Relaxed crystal structures

V2Si2O7 (P-1), relaxed in HSE06:
{"group": "P-1", "cell": {"a": 4.64, "b": 5.103, "c": 5.303, "alpha": 106, "beta": 96.44, "gamma": 97.94}, "sites": [["V", "2i", 0.4907, 0.3242, 0.6911], ["Si", "2i", 0.0961, 0.772, 0.7695], ["O", "1a", 0, 0, 0], ["O", "2i", 0.225, 0.4041, 0.3937], ["O", "2i", 0.2897, 0.9332, 0.6032], ["O", "2i", 0.2924, 0.5938, 0.9137]]}
